Relaxed structures from a DFT study of AlH(N(CH3)2) adsorbed on Al-terminated γ-TiAl(110)

They can include metastable forms and reference structures, such as a clean host or a free molecule. Learned potentials proposed many of the starting structures, and made any amorphous part.

A slab (Al49C2H7NTi36), relaxed in rev-vdW-DF2 with the first 48 atoms held:
95
Lattice="12.1905 0 0 -4.0635 11.2331 0 0 0 27.5" pbc="T T F"
Al 0 1.404 6
Al 4.064 1.404 6
Al 8.127 1.404 6
Al 0 4.212 6
Al 4.064 4.212 6
Al 8.127 4.212 6
Al 0 7.021 6
Al 4.064 7.021 6
Al 8.127 7.021 6
Al 0 9.829 6
Al 4.064 9.829 6
Al 8.127 9.829 6
Ti 2.032 0 7.404
Ti 6.095 0 7.404
Ti 10.159 0 7.404
Ti 2.032 2.808 7.404
Ti 6.095 2.808 7.404
Ti 10.159 2.808 7.404
Ti -2.032 5.617 7.404
Ti 2.032 5.617 7.404
Ti 6.095 5.617 7.404
Ti -2.032 8.425 7.404
Ti 2.032 8.425 7.404
Ti 6.095 8.425 7.404
Al 0 1.404 8.808
Al 4.064 1.404 8.808
Al 8.127 1.404 8.808
Al 0 4.212 8.808
Al 4.064 4.212 8.808
Al 8.127 4.212 8.808
Al 0 7.021 8.808
Al 4.064 7.021 8.808
Al 8.127 7.021 8.808
Al 0 9.829 8.808
Al 4.064 9.829 8.808
Al 8.127 9.829 8.808
Ti 2.032 0 10.212
Ti 6.095 0 10.212
Ti 10.159 0 10.212
Ti 2.032 2.808 10.212
Ti 6.095 2.808 10.212
Ti 10.159 2.808 10.212
Ti -2.032 5.617 10.212
Ti 2.032 5.617 10.212
Ti 6.095 5.617 10.212
Ti -2.032 8.425 10.212
Ti 2.032 8.425 10.212
Ti 6.095 8.425 10.212
Al 0.005 1.413 11.637
Al 4.067 1.403 11.622
Al 8.127 1.402 11.629
Al 4.071 4.226 11.631
Al 8.123 4.211 11.648
Al -0.004 7.007 11.638
Al 4.064 7.024 11.635
Al 8.126 7.026 11.628
Al -0.002 9.818 11.629
Al 4.062 9.832 11.634
Al 8.132 9.838 11.635
Al -0.01 4.205 11.652
Ti 2.059 0.003 13.037
Ti 2.089 2.818 13.043
Ti 6.073 2.819 13.031
Ti -2.026 8.412 13.041
Ti 2.028 8.418 13.042
Ti 6.091 8.453 13.036
Ti 2.001 11.224 13.036
Ti 10.179 0.017 13.05
Ti 10.12 2.801 13.073
Ti 2.04 5.608 13.067
Ti 6.111 5.631 13.056
Ti 10.131 5.6 13.063
Al 0.073 1.405 14.342
Al 8.056 1.37 14.32
Al 8.107 7.061 14.335
Al 4.075 1.404 14.365
Al 0.033 4.189 14.379
Al 4.096 4.227 14.379
Al 0 7.006 14.367
Al 4.073 7.034 14.362
Al -0.001 9.815 14.36
Al 4.048 9.838 14.355
Al 8.147 9.845 14.361
Al 8.006 4.257 14.558
Al 10.041 2.789 15.757
N 8.604 3.999 16.445
H 9.898 5.683 16.529
H 7.199 2.443 16.82
H 10.684 2.167 17.098
C 9.15 5.173 17.154
C 7.633 3.32 17.327
H 8.349 5.897 17.395
H 6.803 4.001 17.587
H 9.63 4.864 18.1
H 8.12 2.982 18.258

A slab (Al49C2H7NTi36), relaxed in rev-vdW-DF2 with the first 48 atoms held:
95
Lattice="12.1905 0 0 -4.0635 11.2331 0 0 0 27.5" pbc="T T F"
Al 0 1.404 6
Al 4.064 1.404 6
Al 8.127 1.404 6
Al 0 4.212 6
Al 4.064 4.212 6
Al 8.127 4.212 6
Al 0 7.021 6
Al 4.064 7.021 6
Al 8.127 7.021 6
Al 0 9.829 6
Al 4.064 9.829 6
Al 8.127 9.829 6
Ti 2.032 0 7.404
Ti 6.095 0 7.404
Ti 10.159 0 7.404
Ti 2.032 2.808 7.404
Ti 6.095 2.808 7.404
Ti 10.159 2.808 7.404
Ti -2.032 5.617 7.404
Ti 2.032 5.617 7.404
Ti 6.095 5.617 7.404
Ti -2.032 8.425 7.404
Ti 2.032 8.425 7.404
Ti 6.095 8.425 7.404
Al 0 1.404 8.808
Al 4.064 1.404 8.808
Al 8.127 1.404 8.808
Al 0 4.212 8.808
Al 4.064 4.212 8.808
Al 8.127 4.212 8.808
Al 0 7.021 8.808
Al 4.064 7.021 8.808
Al 8.127 7.021 8.808
Al 0 9.829 8.808
Al 4.064 9.829 8.808
Al 8.127 9.829 8.808
Ti 2.032 0 10.212
Ti 6.095 0 10.212
Ti 10.159 0 10.212
Ti 2.032 2.808 10.212
Ti 6.095 2.808 10.212
Ti 10.159 2.808 10.212
Ti -2.032 5.617 10.212
Ti 2.032 5.617 10.212
Ti 6.095 5.617 10.212
Ti -2.032 8.425 10.212
Ti 2.032 8.425 10.212
Ti 6.095 8.425 10.212
Al -0.002 1.397 11.636
Al 4.067 1.404 11.623
Al 8.129 1.403 11.632
Al -0.007 4.212 11.633
Al 4.067 4.207 11.631
Al 8.131 4.217 11.637
Al -0.005 7.025 11.633
Al 4.062 7.018 11.632
Al 8.134 7.032 11.643
Al 0.008 9.826 11.645
Al 4.06 9.82 11.637
Al 8.121 9.826 11.649
Ti 2.022 2.805 13.02
Ti 6.113 2.804 13.046
Ti -2.033 5.633 13.049
Ti 2.041 5.599 13.03
Ti 6.084 5.61 13.04
Ti -2.008 11.229 13.049
Ti 2.04 11.224 13.048
Ti 10.155 2.801 13.051
Ti 2.019 8.418 13.062
Ti 6.083 8.418 13.071
Ti -2.015 8.471 13.096
Ti 6.07 11.217 13.06
Al 4.089 1.405 14.311
Al 0.022 6.992 14.337
Al -0.027 1.379 14.351
Al 8.124 1.399 14.364
Al -0.005 4.199 14.353
Al 4.064 4.192 14.353
Al 8.129 4.215 14.355
Al 4.053 7.005 14.363
Al 8.123 7.011 14.361
Al 4.045 9.818 14.381
Al 7.951 9.787 14.528
Al 0.179 9.785 14.589
Al -2.089 10.723 15.558
H -3.521 10.033 16.263
N -0.567 10.013 16.536
H -1.49 8.101 16.664
H 4.506 0.624 16.884
C -0.844 8.758 17.266
C 0.241 10.901 17.394
H 0.097 8.219 17.481
H 1.215 10.433 17.622
H -1.352 8.968 18.223
H -0.278 11.114 18.345

A slab (Al49C2H7NTi36), relaxed in rev-vdW-DF2 with the first 48 atoms held:
95
Lattice="12.1905 0 0 -4.0635 11.2331 0 0 0 27.5" pbc="T T F"
Al 0 1.404 6
Al 4.064 1.404 6
Al 8.127 1.404 6
Al 0 4.212 6
Al 4.064 4.212 6
Al 8.127 4.212 6
Al 0 7.021 6
Al 4.064 7.021 6
Al 8.127 7.021 6
Al 0 9.829 6
Al 4.064 9.829 6
Al 8.127 9.829 6
Ti 2.032 0 7.404
Ti 6.095 0 7.404
Ti 10.159 0 7.404
Ti 2.032 2.808 7.404
Ti 6.095 2.808 7.404
Ti 10.159 2.808 7.404
Ti -2.032 5.617 7.404
Ti 2.032 5.617 7.404
Ti 6.095 5.617 7.404
Ti -2.032 8.425 7.404
Ti 2.032 8.425 7.404
Ti 6.095 8.425 7.404
Al 0 1.404 8.808
Al 4.064 1.404 8.808
Al 8.127 1.404 8.808
Al 0 4.212 8.808
Al 4.064 4.212 8.808
Al 8.127 4.212 8.808
Al 0 7.021 8.808
Al 4.064 7.021 8.808
Al 8.127 7.021 8.808
Al 0 9.829 8.808
Al 4.064 9.829 8.808
Al 8.127 9.829 8.808
Ti 2.032 0 10.212
Ti 6.095 0 10.212
Ti 10.159 0 10.212
Ti 2.032 2.808 10.212
Ti 6.095 2.808 10.212
Ti 10.159 2.808 10.212
Ti -2.032 5.617 10.212
Ti 2.032 5.617 10.212
Ti 6.095 5.617 10.212
Ti -2.032 8.425 10.212
Ti 2.032 8.425 10.212
Ti 6.095 8.425 10.212
Al -0.015 1.405 11.608
Al 8.151 1.4 11.643
Al 0.002 4.236 11.61
Al 4.062 4.193 11.643
Al 8.132 4.211 11.619
Al 0.005 7.046 11.63
Al 4.058 7.011 11.636
Al 8.125 7.008 11.628
Al 4.068 9.828 11.624
Al 8.11 9.813 11.612
Al 4.069 1.396 11.701
Al 0.005 9.859 11.65
Ti 1.932 2.818 13.039
Ti 10.206 2.849 13.005
Ti -1.997 5.646 13.024
Ti 2.008 5.623 13.044
Ti 6.084 5.581 13.048
Ti -2.063 8.44 13.038
Ti 6.111 8.379 13.031
Ti 2.034 8.452 13.029
Ti -2.155 11.218 13.036
Ti 6.106 11.219 13.031
Ti 6.179 2.785 13.072
Ti 6.195 0.018 13.196
Al 4.024 4.17 14.347
Al 8.177 4.232 14.302
Al -0.074 9.848 14.333
Al 4.162 9.788 14.316
Al -0.058 1.41 14.37
Al -0.015 4.25 14.364
Al 4.052 7.003 14.358
Al 8.133 6.99 14.355
Al 0.006 7.068 14.359
Al 8.088 9.799 14.359
Al 3.741 1.4 14.469
Al 8.493 1.463 14.577
H 2.592 10.965 14.956
Al 6.082 1.484 15.447
N 7.693 1.442 16.535
H 7.744 3.554 16.804
H 3.625 10.559 16.817
C 7.986 0.243 17.347
C 8.033 2.634 17.336
H 9.118 2.675 17.537
H 9.065 0.18 17.569
H 7.433 0.274 18.302
H 7.497 2.619 18.302

A slab (Al49C2H7NTi36), relaxed in rev-vdW-DF2 with the first 48 atoms held:
95
Lattice="12.1905 0 0 -4.0635 11.2331 0 0 0 27.5" pbc="T T F"
Al 0 1.404 6
Al 4.064 1.404 6
Al 8.127 1.404 6
Al 0 4.212 6
Al 4.064 4.212 6
Al 8.127 4.212 6
Al 0 7.021 6
Al 4.064 7.021 6
Al 8.127 7.021 6
Al 0 9.829 6
Al 4.064 9.829 6
Al 8.127 9.829 6
Ti 2.032 0 7.404
Ti 6.095 0 7.404
Ti 10.159 0 7.404
Ti 2.032 2.808 7.404
Ti 6.095 2.808 7.404
Ti 10.159 2.808 7.404
Ti -2.032 5.617 7.404
Ti 2.032 5.617 7.404
Ti 6.095 5.617 7.404
Ti -2.032 8.425 7.404
Ti 2.032 8.425 7.404
Ti 6.095 8.425 7.404
Al 0 1.404 8.808
Al 4.064 1.404 8.808
Al 8.127 1.404 8.808
Al 0 4.212 8.808
Al 4.064 4.212 8.808
Al 8.127 4.212 8.808
Al 0 7.021 8.808
Al 4.064 7.021 8.808
Al 8.127 7.021 8.808
Al 0 9.829 8.808
Al 4.064 9.829 8.808
Al 8.127 9.829 8.808
Ti 2.032 0 10.212
Ti 6.095 0 10.212
Ti 10.159 0 10.212
Ti 2.032 2.808 10.212
Ti 6.095 2.808 10.212
Ti 10.159 2.808 10.212
Ti -2.032 5.617 10.212
Ti 2.032 5.617 10.212
Ti 6.095 5.617 10.212
Ti -2.032 8.425 10.212
Ti 2.032 8.425 10.212
Ti 6.095 8.425 10.212
Al -0.003 1.4 11.649
Al 4.063 1.404 11.641
Al 8.128 1.414 11.625
Al 0.001 4.208 11.637
Al 4.059 4.204 11.642
Al 8.126 4.222 11.63
Al 0.003 7.021 11.636
Al 4.062 7.012 11.635
Al 8.126 7.03 11.634
Al 0.005 9.831 11.629
Al 4.062 9.821 11.624
Al 8.131 9.837 11.64
Ti 6.133 0.002 13.028
Ti 10.11 0.004 13.042
Ti 6.113 2.816 13.049
Ti 6.101 5.624 13.047
Ti 10.15 5.636 13.037
Ti -2.018 8.438 13.04
Ti 2.044 8.416 13.041
Ti 2.045 0.003 13.084
Ti 2.03 2.778 13.088
Ti 10.142 2.82 13.051
Ti 2.03 5.593 13.053
Ti 6.082 8.432 13.052
Al 0.054 9.83 14.334
Al 8.091 9.848 14.347
Al 4.155 1.406 14.373
Al 8.13 1.415 14.374
Al -0.023 4.229 14.354
Al 4.076 4.207 14.374
Al 8.131 4.23 14.364
Al 0.007 7.03 14.36
Al 4.061 7.011 14.361
Al 8.124 7.043 14.362
Al 4.056 9.825 14.366
Al -0.189 1.444 14.511
Al 1.877 0.409 15.692
H 0.385 1.332 16.136
H -0.129 9.985 16.925
N 2.472 0.212 17.389
C -0.521 10.553 17.787
H 1.115 1.6 18.221
H 0.333 11.102 18.233
C 1.938 0.94 18.529
H -0.869 9.811 18.533
H 2.717 1.565 19.008
H 1.552 0.248 19.303
